Relaxed structures from a DFT study of a regular Si-Si bond near the interface of SiO2 on Si(001) (model 3)

They can include metastable forms and reference structures, such as a clean host or a free molecule. Learned potentials proposed many of the starting structures, and made any amorphous part.

A periodic cell (H6O69Si133, charge +2), relaxed in HSE06:
208
Lattice="10.8886 0 0 0 10.8886 0 0.5359 0.1607 30.0152" pbc="T T T"
O 2.815 8.186 0.171
O 8.309 2.705 0.276
Si 4.412 4.121 0.639
Si 1.66 7.098 0.618
Si 3.938 9.308 0.625
Si 1.282 1.284 0.724
Si 7.245 1.558 0.787
Si 7.457 7.374 0.793
Si 9.144 9.1 0.759
Si 9.423 3.771 0.855
Si 2.824 5.413 1.858
Si 2.821 0.02 1.97
Si 8.314 5.513 1.992
Si 0.089 8.201 1.981
Si 5.574 8.203 1.952
Si 5.667 2.766 2.064
Si 8.296 10.84 2.111
Si 0.038 2.611 2.187
Si 4.214 1.377 3.325
Si 1.483 4.083 3.32
Si 4.216 6.759 3.273
Si 6.97 4.156 3.412
Si 9.708 6.786 3.385
Si 1.452 9.562 3.355
Si 6.833 9.559 3.412
Si 9.625 1.262 3.53
Si 2.841 8.144 4.64
Si 2.84 2.726 4.685
Si 0.154 5.423 4.734
Si 5.541 5.458 4.731
Si 8.265 8.158 4.688
Si 5.516 0.033 4.76
Si 8.28 2.729 4.764
Si 0.137 10.84 4.823
Si 1.493 1.373 6.095
Si 6.897 1.38 6.104
Si 4.183 4.077 6.072
Si 9.668 4.072 6.096
Si 1.503 6.805 6.062
Si 6.913 6.815 6.079
Si 4.162 9.508 6.059
Si 9.614 9.486 6.104
Si 5.533 2.725 7.441
Si 2.833 5.439 7.438
Si 8.277 5.433 7.42
Si 10.994 8.13 7.424
Si 5.541 8.173 7.431
Si 2.824 10.87 7.435
Si 8.263 10.883 7.44
Si 11.01 2.713 7.461
Si 4.19 1.343 8.785
Si 9.627 1.351 8.805
Si 1.471 4.083 8.814
Si 6.906 4.08 8.78
Si 4.192 6.797 8.799
Si 9.634 6.783 8.787
Si 1.448 9.508 8.778
Si 6.897 9.53 8.802
Si 2.85 2.709 10.14
Si 8.239 2.711 10.146
Si 5.569 5.441 10.148
Si 8.26 8.14 10.129
Si 2.803 8.151 10.141
Si 10.98 10.853 10.143
Si 10.974 5.433 10.161
Si 5.535 10.891 10.162
Si 1.481 1.332 11.462
Si 6.881 1.365 11.536
Si 4.219 4.069 11.5
Si 9.567 4.099 11.499
Si 1.444 6.796 11.52
Si 6.916 6.795 11.525
Si 4.179 9.501 11.492
Si 9.599 9.498 11.492
Si 10.958 2.691 12.73
Si 2.867 5.44 12.827
Si 8.21 10.824 12.844
Si 2.817 10.853 12.849
Si 5.565 2.761 12.932
Si 8.238 5.445 12.938
Si 10.924 8.132 12.868
Si 5.54 8.151 12.854
Si 9.609 1.34 14.081
Si 1.42 4.069 14.062
Si 4.269 1.267 14.226
Si 4.202 6.797 14.226
Si 1.444 9.465 14.183
Si 9.595 6.807 14.312
Si 6.867 9.484 14.257
Si 6.907 4.109 14.378
Si 2.532 2.396 15.265
Si 10.979 10.899 15.431
Si 11.061 5.414 15.531
Si 2.804 8.139 15.544
Si 8.388 2.676 15.56
Si 5.48 5.492 15.724
Si 8.206 8.166 15.683
Si 5.565 10.85 15.681
O 1.284 1.318 16.008
Si 10.068 3.775 16.834
Si 7.223 1.166 16.909
O 2.641 2.995 16.94
Si 1.682 6.582 16.893
Si 3.964 9.616 16.905
Si 9.39 9.812 16.945
Si 3.845 4.405 17.17
Si 0.959 2.347 17.341
Si 6.745 7.042 17.251
O 8.329 10.957 17.428
H 3.011 10.574 17.537
O 2.769 5.529 17.567
O 0.921 7.251 18.142
O 6.636 2.009 18.168
H 9.694 4.142 18.209
O 4.795 3.878 18.336
O 9.943 9.079 18.283
Si 5.304 8.524 18.424
O 0.664 1.379 18.568
O 7.421 4.458 18.833
Si 6.23 3.362 18.943
O 9.422 6.509 18.907
Si 10.513 7.715 18.972
Si 7.87 6.017 19.138
O 5.954 9.81 19.214
O 4.72 7.517 19.575
Si 11.068 1.251 20.162
O 9.462 1.19 20.422
O 11.003 8.114 20.448
O 5.911 3.049 20.463
O 7.676 6.241 20.729
Si 5.704 10.397 20.719
O 0.791 10.732 20.671
O 4.687 0.759 20.806
O 0.757 2.605 20.765
O 3.319 2.956 21.052
Si 4.584 7.673 21.2
O 7.129 10.93 21.212
Si 4.756 2.296 21.318
O 1.656 4.972 21.444
Si 10.981 9.439 21.389
Si 8.663 0.312 21.568
O 3.059 7.299 21.558
O 5.031 9.19 21.566
O 9.421 9.779 21.637
Si 1.868 3.366 21.66
O 5.53 6.662 22.004
Si 7.015 6.074 22.218
Si 2.36 6.093 22.385
O 6.972 4.524 22.679
O 5.239 2.471 22.84
O 0.838 9.162 22.773
O 8.726 1.044 22.99
O 1.621 2.832 23.147
O 3.498 5.259 23.167
O 7.758 6.94 23.354
O 1.346 6.703 23.465
Si 6.216 3.474 23.669
H 2.012 3.262 23.914
Si 0.683 8.085 23.975
O 10.03 7.785 24.242
Si 8.13 1.205 24.488
O 7.235 2.552 24.501
O 5.337 4.333 24.711
Si 3.935 5.119 24.71
Si 8.613 7.218 24.709
O 7.249 10.78 24.888
O 1.375 8.653 25.291
O 2.744 4.223 25.352
O 4.08 6.576 25.36
O 9.385 1.424 25.473
O 8.77 5.818 25.514
O 7.963 8.354 25.664
O 5.46 8.834 25.735
Si 6.908 9.559 25.917
H 2.839 10.625 25.891
O 0.777 2.685 26.184
Si 4.566 7.673 26.45
Si 2.159 9.456 26.458
Si 10.171 2.222 26.634
Si 2.045 3.561 26.654
O 9.356 3.591 26.963
Si 8.985 5.174 26.987
O 3.263 8.412 27.063
O 3.139 2.611 27.354
O 5.301 4.155 27.443
O 6.944 10.206 27.407
O 1.642 4.76 27.642
O 5.413 6.84 27.561
O 1.101 9.953 27.576
O 10.196 6.001 27.701
O 5.388 1.448 27.771
O 7.613 5.362 27.813
O 10.336 1.167 27.858
Si 4.584 2.821 28.035
Si 6.037 5.447 28.113
Si 6.164 0.223 28.5
Si 0.578 5.515 28.585
Si 11.017 10.764 28.578
O 9.921 9.738 29.204
O 1.37 6.716 29.319
O 5.119 10.169 29.307
H 7.715 7.284 29.377
O 7.217 0.904 29.511
O 4.416 3.122 29.618
O 10.896 4.454 29.651
O 5.79 5.351 29.721
H 2.375 2.392 29.775
O 0.94 0.362 29.884

A periodic cell (H6O69Si133, charge +2), relaxed in HSE06:
208
Lattice="10.8886 0 0 0 10.8886 0 0.5359 0.1607 30.0152" pbc="T T T"
O 2.817 8.182 0.177
O 8.312 2.704 0.275
Si 4.404 4.116 0.639
Si 1.662 7.093 0.62
Si 3.937 9.304 0.634
Si 1.286 1.274 0.725
Si 7.245 1.559 0.786
Si 7.458 7.371 0.792
Si 9.144 9.097 0.758
Si 9.43 3.769 0.85
Si 2.825 5.411 1.862
Si 2.825 0.018 1.977
Si 8.32 5.511 1.988
Si 0.09 8.199 1.979
Si 5.577 8.2 1.954
Si 5.668 2.765 2.062
Si 8.296 10.839 2.107
Si 0.044 2.608 2.183
Si 4.218 1.377 3.328
Si 1.485 4.08 3.322
Si 4.219 6.758 3.273
Si 6.973 4.157 3.407
Si 9.711 6.785 3.384
Si 1.452 9.559 3.354
Si 6.836 9.559 3.413
Si 9.627 1.26 3.525
Si 2.845 8.144 4.638
Si 2.844 2.726 4.688
Si 0.157 5.423 4.735
Si 5.548 5.46 4.728
Si 8.27 8.159 4.688
Si 5.521 0.033 4.761
Si 8.283 2.73 4.758
Si 0.138 10.839 4.819
Si 1.493 1.37 6.093
Si 6.903 1.383 6.102
Si 4.191 4.081 6.068
Si 9.67 4.07 6.094
Si 1.509 6.806 6.06
Si 6.919 6.816 6.079
Si 4.165 9.509 6.058
Si 9.618 9.488 6.103
Si 5.541 2.732 7.438
Si 2.843 5.443 7.435
Si 8.284 5.433 7.419
Si 11.002 8.133 7.421
Si 5.545 8.176 7.429
Si 2.825 10.87 7.433
Si 8.27 10.887 7.438
Si 11.011 2.711 7.46
Si 4.188 1.354 8.771
Si 9.629 1.351 8.811
Si 1.481 4.082 8.801
Si 6.914 4.083 8.783
Si 4.201 6.801 8.802
Si 9.646 6.783 8.781
Si 1.454 9.507 8.782
Si 6.9 9.538 8.796
Si 2.854 2.714 10.137
Si 10.994 5.431 10.148
Si 8.268 8.144 10.112
Si 2.812 8.152 10.148
Si 5.533 10.909 10.144
Si 10.989 10.857 10.147
Si 8.243 2.716 10.156
Si 5.578 5.444 10.152
Si 1.489 1.342 11.466
Si 6.86 1.377 11.536
Si 4.222 4.073 11.502
Si 9.598 4.099 11.492
Si 1.465 6.776 11.521
Si 6.932 6.804 11.516
Si 4.181 9.533 11.481
Si 9.603 9.493 11.482
Si 10.979 2.7 12.747
Si 10.934 8.111 12.844
Si 5.558 8.189 12.82
Si 8.196 10.826 12.811
Si 2.879 5.42 12.856
Si 8.278 5.459 12.916
Si 2.827 10.876 12.858
Si 5.537 2.764 12.955
Si 9.585 1.333 14.041
Si 1.456 4.036 14.119
Si 1.433 9.461 14.14
Si 4.219 6.856 14.189
Si 4.235 1.293 14.288
Si 6.955 4.109 14.334
Si 9.635 6.795 14.32
Si 6.877 9.498 14.251
Si 2.486 2.36 15.423
Si 10.936 10.866 15.371
Si 8.392 2.674 15.538
Si 2.807 8.173 15.517
Si 11.079 5.383 15.558
Si 5.709 5.704 15.617
Si 8.265 8.206 15.66
Si 5.578 10.861 15.682
O 1.163 1.216 15.963
Si 10.062 3.727 16.832
Si 7.239 1.173 16.903
Si 1.708 6.606 16.864
Si 3.981 9.622 16.898
Si 9.422 9.832 16.932
O 2.432 2.799 17.062
Si 4.26 4.877 17.199
Si 0.877 2.228 17.345
Si 6.87 7.132 17.284
O 8.345 10.964 17.428
O 2.897 5.616 17.509
H 3.04 10.573 17.558
O 6.673 2.051 18.155
H 9.653 4.13 18.183
O 0.99 7.259 18.15
O 4.947 4.047 18.344
O 9.987 9.077 18.257
Si 5.335 8.55 18.421
O 0.497 1.244 18.543
O 7.526 4.474 18.907
O 9.502 6.515 18.937
Si 6.327 3.391 18.971
Si 10.578 7.736 18.971
Si 7.955 6.04 19.178
O 5.955 9.835 19.228
O 4.755 7.51 19.549
Si 11.023 1.234 20.155
O 11.053 8.146 20.447
O 9.428 1.188 20.476
O 5.929 3.036 20.458
O 0.768 2.611 20.657
Si 5.693 10.395 20.741
O 0.781 10.758 20.731
O 4.684 0.76 20.823
O 7.726 6.291 20.759
O 3.33 2.972 21.025
Si 4.586 7.657 21.177
Si 4.757 2.303 21.311
O 7.114 10.902 21.269
O 1.648 4.967 21.412
Si 10.987 9.447 21.417
O 3.061 7.275 21.518
Si 8.652 0.286 21.61
Si 1.857 3.357 21.594
O 5.006 9.176 21.557
O 9.417 9.754 21.651
O 5.535 6.647 21.978
Si 7.025 6.086 22.227
Si 2.356 6.079 22.359
O 6.986 4.53 22.673
O 5.234 2.491 22.833
O 0.835 9.161 22.803
O 8.731 1.012 23.032
O 1.581 2.803 23.072
O 3.493 5.254 23.149
O 1.343 6.693 23.439
O 7.729 6.951 23.385
Si 6.219 3.486 23.664
H 1.972 3.217 23.848
Si 0.679 8.061 23.983
O 10.026 7.756 24.243
Si 8.114 1.202 24.515
O 7.229 2.556 24.498
O 5.339 4.35 24.7
Si 3.924 5.116 24.694
Si 8.605 7.217 24.729
O 7.222 10.785 24.911
O 2.739 4.208 25.329
O 1.367 8.602 25.312
O 4.059 6.571 25.354
O 9.36 1.419 25.51
O 8.756 5.815 25.531
O 7.975 8.365 25.681
O 5.462 8.816 25.732
Si 6.9 9.553 25.931
H 2.819 10.598 25.862
O 0.77 2.68 26.172
Si 4.56 7.66 26.446
Si 2.153 9.435 26.458
Si 2.04 3.558 26.637
Si 10.17 2.221 26.65
O 9.362 3.593 26.981
Si 8.982 5.173 27.003
O 3.268 8.408 27.069
O 3.132 2.612 27.346
O 5.304 4.143 27.441
O 6.931 10.193 27.422
O 1.634 4.762 27.619
O 5.409 6.824 27.551
O 1.102 9.948 27.576
O 10.193 6.007 27.712
O 5.375 1.44 27.773
O 7.612 5.354 27.83
O 10.353 1.172 27.876
Si 4.575 2.815 28.034
Si 6.033 5.436 28.114
Si 6.156 0.222 28.508
Si 0.582 5.512 28.581
Si 11.023 10.757 28.585
O 9.92 9.734 29.202
O 1.381 6.707 29.316
O 5.113 10.172 29.32
H 7.713 7.282 29.377
O 7.213 0.91 29.508
O 4.404 3.121 29.616
O 10.907 4.446 29.645
O 5.778 5.349 29.721
H 2.371 2.374 29.763
O 0.947 0.34 29.896

A periodic cell (H6O69Si133), relaxed in HSE06:
208
Lattice="10.8886 0 0 0 10.8886 0 0.5359 0.1607 30.0152" pbc="T T T"
O 2.837 8.21 0.167
O 8.336 2.732 0.264
Si 4.429 4.128 0.636
Si 1.68 7.119 0.608
Si 3.951 9.33 0.65
Si 1.317 1.293 0.712
Si 7.274 1.581 0.776
Si 9.448 3.8 0.849
Si 7.488 7.402 0.799
Si 9.177 9.121 0.771
Si 2.855 5.44 1.846
Si 2.854 0.053 1.985
Si 8.354 5.544 1.995
Si 0.129 8.23 1.982
Si 5.609 8.236 1.956
Si 5.708 2.794 2.056
Si 8.335 10.875 2.103
Si 0.079 2.64 2.167
Si 4.262 1.415 3.327
Si 1.526 4.116 3.312
Si 4.253 6.79 3.265
Si 7.012 4.188 3.405
Si 9.754 6.819 3.386
Si 1.489 9.593 3.36
Si 6.877 9.598 3.41
Si 9.669 1.299 3.52
Si 2.896 8.187 4.638
Si 2.907 2.785 4.681
Si 0.213 5.469 4.731
Si 5.595 5.503 4.719
Si 8.323 8.207 4.685
Si 5.576 0.082 4.76
Si 8.337 2.775 4.757
Si 0.189 10.889 4.819
Si 1.561 1.431 6.071
Si 6.963 1.431 6.104
Si 4.257 4.136 6.079
Si 9.731 4.118 6.086
Si 1.565 6.853 6.063
Si 6.971 6.861 6.063
Si 9.674 9.536 6.105
Si 4.223 9.56 6.052
Si 2.9 0.058 7.415
Si 8.339 0.057 7.443
Si 0.208 2.774 7.443
Si 5.623 2.793 7.449
Si 2.915 5.51 7.442
Si 8.348 5.493 7.401
Si 0.181 8.193 7.427
Si 5.614 8.231 7.414
Si 4.267 1.414 8.776
Si 9.732 1.413 8.791
Si 1.562 4.14 8.8
Si 7.016 4.143 8.79
Si 9.705 6.835 8.772
Si 4.268 6.888 8.804
Si 1.525 9.602 8.761
Si 6.968 9.584 8.788
Si 5.622 0.074 10.137
Si 2.929 2.771 10.145
Si 8.405 2.793 10.149
Si 0.186 5.502 10.13
Si 5.655 5.513 10.124
Si 8.347 8.209 10.113
Si 2.899 8.296 10.134
Si 0.186 10.934 10.158
Si 1.51 6.931 11.442
Si 1.578 1.399 11.504
Si 7.026 1.414 11.46
Si 4.308 4.15 11.473
Si 9.774 4.145 11.539
Si 7.004 6.864 11.497
Si 9.69 9.56 11.486
Si 4.246 9.661 11.533
Si 2.93 5.599 12.71
Si 5.715 2.795 12.811
Si 5.625 8.259 12.799
Si 8.327 10.904 12.833
Si 0.284 2.77 12.872
Si 8.389 5.519 12.861
Si 11.024 8.218 12.874
Si 2.908 0.121 12.973
Si 9.735 1.367 14.123
Si 1.707 4.231 14.117
Si 4.273 6.905 14.125
Si 7.054 4.153 14.207
Si 1.511 9.533 14.248
Si 6.936 9.56 14.218
Si 4.368 1.548 14.264
Si 9.672 6.87 14.293
Si 3.657 3.555 15.323
Si 5.463 5.378 15.439
Si 8.411 2.714 15.499
Si 11.119 5.43 15.481
Si 2.862 8.122 15.569
Si 5.593 10.938 15.594
Si 11.016 10.898 15.567
Si 8.173 8.146 15.661
O 1.154 1.074 16.343
Si 10.108 3.748 16.738
Si 7.22 1.197 16.852
Si 1.687 6.534 16.921
Si 4.036 9.671 16.857
Si 9.34 9.79 16.928
Si 6.659 6.931 17.147
O 8.28 10.956 17.393
Si 0.78 2.176 17.486
Si 3.244 3.902 17.526
H 3.089 10.606 17.522
O 2.682 5.436 17.627
H 9.617 4.275 18.022
O 6.558 2.008 18.102
O 2.13 2.856 18.119
O 0.869 7.265 18.118
O 4.674 3.882 18.3
O 9.829 9.039 18.298
Si 5.299 8.48 18.377
O 10.902 1.306 18.619
Si 6.084 3.334 18.888
O 7.296 4.415 18.862
O 9.347 6.456 18.869
Si 10.43 7.669 18.93
Si 7.788 5.97 19.071
O 5.978 9.677 19.306
O 4.611 7.47 19.486
Si 10.745 1.166 20.21
O 5.757 2.965 20.409
O 10.886 8.02 20.44
O 9.168 1.081 20.593
O 7.604 6.239 20.68
O 0.55 10.664 20.686
O 4.598 0.657 20.795
Si 5.577 10.263 20.773
O 0.547 2.455 20.859
O 3.171 2.807 21.103
Si 4.436 7.562 21.101
Si 4.644 2.2 21.287
O 2.922 7.124 21.446
Si 10.828 9.334 21.381
O 1.507 4.814 21.487
O 4.784 9.081 21.55
O 6.931 10.732 21.497
Si 8.488 0.127 21.717
Si 1.706 3.199 21.683
O 9.265 9.602 21.711
O 5.419 6.586 21.922
Si 6.917 6.032 22.138
Si 2.246 5.966 22.345
O 6.894 4.476 22.605
O 0.753 9.077 22.744
O 5.173 2.404 22.805
O 8.698 0.854 23.131
O 3.422 5.194 23.137
O 1.505 2.714 23.204
O 7.621 6.875 23.336
O 1.278 6.62 23.452
Si 6.153 3.426 23.599
H 1.957 3.168 23.919
Si 0.594 8.001 23.935
O 9.934 7.708 24.18
O 7.191 2.538 24.454
Si 8.058 1.18 24.562
O 5.29 4.288 24.661
Si 3.893 5.081 24.663
Si 8.511 7.173 24.658
O 7.133 10.803 25.001
O 2.717 4.198 25.35
O 4.06 6.539 25.318
O 1.248 8.566 25.281
O 8.708 5.797 25.505
O 9.294 1.438 25.569
O 7.888 8.328 25.621
O 5.39 8.824 25.771
H 2.779 10.519 25.77
Si 6.846 9.525 25.956
O 0.751 2.684 26.223
Si 4.501 7.631 26.429
Si 2.081 9.391 26.395
Si 10.14 2.237 26.681
Si 2.035 3.557 26.662
O 9.343 3.617 27.005
Si 8.972 5.199 26.986
O 3.173 8.344 27.022
O 3.143 2.616 27.36
O 5.333 4.136 27.431
O 5.354 6.813 27.546
O 1.074 9.971 27.523
O 6.927 10.13 27.466
O 1.649 4.775 27.637
O 10.205 6.03 27.667
O 5.401 1.437 27.756
O 7.611 5.411 27.824
O 10.333 1.19 27.907
Si 4.6 2.812 28.028
Si 6.029 5.447 28.103
Si 6.173 0.222 28.514
Si 0.583 5.547 28.566
Si 11.036 10.772 28.577
O 9.95 9.744 29.209
O 1.38 6.744 29.304
O 5.11 10.211 29.334
H 7.748 7.312 29.382
O 7.238 0.927 29.496
O 4.445 3.121 29.611
O 10.896 4.49 29.628
O 5.79 5.362 29.708
H 2.4 2.396 29.752
O 1.004 0.35 29.861

A periodic cell (H6O69Si133, charge +1, net moment 1 μB), relaxed in HSE06:
208
Lattice="10.8886 0 0 0 10.8886 0 0.5359 0.1607 30.0152" pbc="T T T"
O 2.812 8.185 0.185
O 8.314 2.702 0.283
Si 4.4 4.112 0.627
Si 1.657 7.092 0.613
Si 3.932 9.307 0.638
Si 1.282 1.269 0.713
Si 9.14 9.099 0.749
Si 7.242 1.557 0.778
Si 9.432 3.771 0.848
Si 7.454 7.371 0.788
Si 2.826 5.411 1.869
Si 2.819 0.022 1.986
Si 8.318 5.514 1.996
Si 0.085 8.202 1.984
Si 5.578 8.202 1.962
Si 5.663 2.766 2.066
Si 8.297 10.838 2.113
Si 0.053 2.61 2.184
Si 4.219 1.379 3.332
Si 1.489 4.084 3.326
Si 4.219 6.762 3.273
Si 6.971 4.157 3.404
Si 9.711 6.787 3.389
Si 1.449 9.56 3.354
Si 6.838 9.562 3.418
Si 9.628 1.267 3.518
Si 2.851 2.734 4.706
Si 0.163 5.428 4.748
Si 5.553 5.469 4.74
Si 2.848 8.149 4.655
Si 8.275 8.164 4.707
Si 5.526 0.04 4.776
Si 8.285 2.735 4.772
Si 0.138 10.842 4.829
Si 1.496 1.373 6.094
Si 6.909 1.389 6.114
Si 4.203 4.092 6.08
Si 9.676 4.074 6.101
Si 1.515 6.81 6.072
Si 6.924 6.821 6.09
Si 4.17 9.517 6.067
Si 9.623 9.494 6.117
Si 8.293 5.439 7.439
Si 11.015 8.141 7.447
Si 5.551 8.184 7.449
Si 5.557 2.747 7.466
Si 11.02 2.713 7.476
Si 2.856 5.454 7.461
Si 2.832 10.882 7.452
Si 8.277 10.897 7.464
Si 4.191 1.373 8.785
Si 9.643 1.359 8.832
Si 1.498 4.079 8.809
Si 6.937 4.093 8.813
Si 4.211 6.819 8.826
Si 9.659 6.784 8.796
Si 1.464 9.522 8.802
Si 6.901 9.548 8.812
Si 8.278 8.15 10.124
Si 2.863 2.726 10.176
Si 8.278 2.73 10.2
Si 11.017 5.424 10.164
Si 5.587 5.454 10.181
Si 2.829 8.182 10.183
Si 5.535 10.931 10.163
Si 11.006 10.874 10.183
Si 1.506 1.352 11.513
Si 6.863 1.4 11.547
Si 4.235 4.088 11.535
Si 9.664 4.089 11.543
Si 1.489 6.772 11.52
Si 6.951 6.815 11.531
Si 9.612 9.494 11.491
Si 4.176 9.588 11.521
Si 10.946 8.089 12.834
Si 5.565 8.221 12.815
Si 8.2 10.838 12.807
Si 11.047 2.706 12.858
Si 2.898 5.449 12.893
Si 8.309 5.453 12.92
Si 2.838 10.924 12.949
Si 5.55 2.776 12.99
Si 9.584 1.313 14.056
Si 1.42 9.438 14.127
Si 1.548 4.053 14.218
Si 4.268 6.89 14.201
Si 6.954 4.164 14.34
Si 9.645 6.793 14.326
Si 6.871 9.523 14.251
Si 4.187 1.41 14.377
Si 10.864 10.752 15.382
Si 8.367 2.676 15.517
Si 2.805 8.175 15.517
Si 11.09 5.391 15.574
Si 8.236 8.188 15.64
Si 5.751 5.764 15.652
Si 5.567 10.902 15.669
Si 3.026 2.973 15.754
O 1.034 0.885 16.098
Si 10.094 3.653 16.764
Si 7.252 1.156 16.912
Si 4.2 4.629 16.86
Si 1.774 6.562 16.88
Si 3.993 9.632 16.884
Si 9.38 9.755 16.893
Si 0.8 2.012 17.237
O 2.315 2.605 17.234
Si 6.894 7.13 17.262
O 2.995 5.609 17.406
O 8.329 10.909 17.41
H 3.076 10.567 17.59
O 5.002 4.009 18.127
H 9.677 4.049 18.119
O 6.736 2.009 18.199
O 1.046 7.207 18.179
O 9.973 8.988 18.209
Si 5.36 8.541 18.39
O 11.166 1.239 18.553
Si 6.292 3.407 18.877
O 7.536 4.456 18.897
O 9.539 6.442 18.944
Si 10.598 7.678 18.942
Si 7.97 6.016 19.136
O 5.967 9.823 19.234
O 4.758 7.52 19.529
Si 10.901 1.241 20.144
O 5.821 3.118 20.375
O 11.033 8.132 20.427
O 9.316 1.179 20.516
O 0.654 2.603 20.688
O 7.71 6.304 20.722
Si 5.64 10.399 20.721
O 0.686 10.773 20.733
O 4.656 0.786 20.756
O 3.241 2.95 21.022
Si 4.556 7.666 21.137
Si 4.703 2.333 21.23
O 1.584 4.957 21.422
Si 10.924 9.436 21.378
O 7.03 10.878 21.36
O 3.037 7.25 21.482
O 4.907 9.2 21.535
Si 8.584 0.239 21.627
Si 1.771 3.338 21.581
O 9.345 9.703 21.629
O 5.523 6.693 21.979
Si 7.008 6.104 22.176
Si 2.326 6.071 22.327
O 6.961 4.55 22.642
O 5.207 2.507 22.759
O 0.775 9.164 22.776
O 8.732 0.931 23.069
O 1.513 2.814 23.081
O 3.467 5.251 23.127
O 1.344 6.704 23.433
O 7.728 6.943 23.359
Si 6.19 3.485 23.597
H 1.958 3.231 23.823
Si 0.662 8.069 23.953
O 10.023 7.744 24.272
O 7.2 2.552 24.44
Si 8.079 1.198 24.509
O 5.316 4.326 24.67
Si 3.912 5.107 24.659
Si 8.585 7.213 24.702
O 7.171 10.803 24.948
O 2.73 4.21 25.326
O 4.055 6.553 25.346
O 1.357 8.634 25.279
O 9.305 1.437 25.536
O 8.729 5.817 25.53
O 7.944 8.36 25.661
O 5.431 8.817 25.747
Si 6.875 9.546 25.93
H 2.831 10.601 25.881
O 0.752 2.679 26.177
Si 4.534 7.647 26.435
Si 2.14 9.434 26.437
Si 10.147 2.229 26.649
Si 2.027 3.558 26.621
O 9.357 3.608 27.001
Si 8.969 5.186 26.997
O 3.234 8.385 27.06
O 3.12 2.615 27.343
O 5.306 4.135 27.438
O 6.918 10.165 27.439
O 1.621 4.759 27.614
O 5.382 6.819 27.555
O 1.091 9.949 27.566
O 10.18 6.019 27.714
O 5.366 1.434 27.771
O 7.604 5.367 27.838
O 10.342 1.179 27.88
Si 4.567 2.812 28.021
Si 6.022 5.437 28.105
Si 6.15 0.216 28.502
Si 0.572 5.516 28.568
Si 11.017 10.76 28.571
O 9.914 9.736 29.197
O 1.378 6.706 29.313
O 5.103 10.182 29.331
H 7.703 7.281 29.375
O 7.208 0.912 29.503
O 4.398 3.117 29.609
O 10.901 4.455 29.644
H 2.368 2.364 29.748
O 5.77 5.347 29.716
O 0.94 0.334 29.891
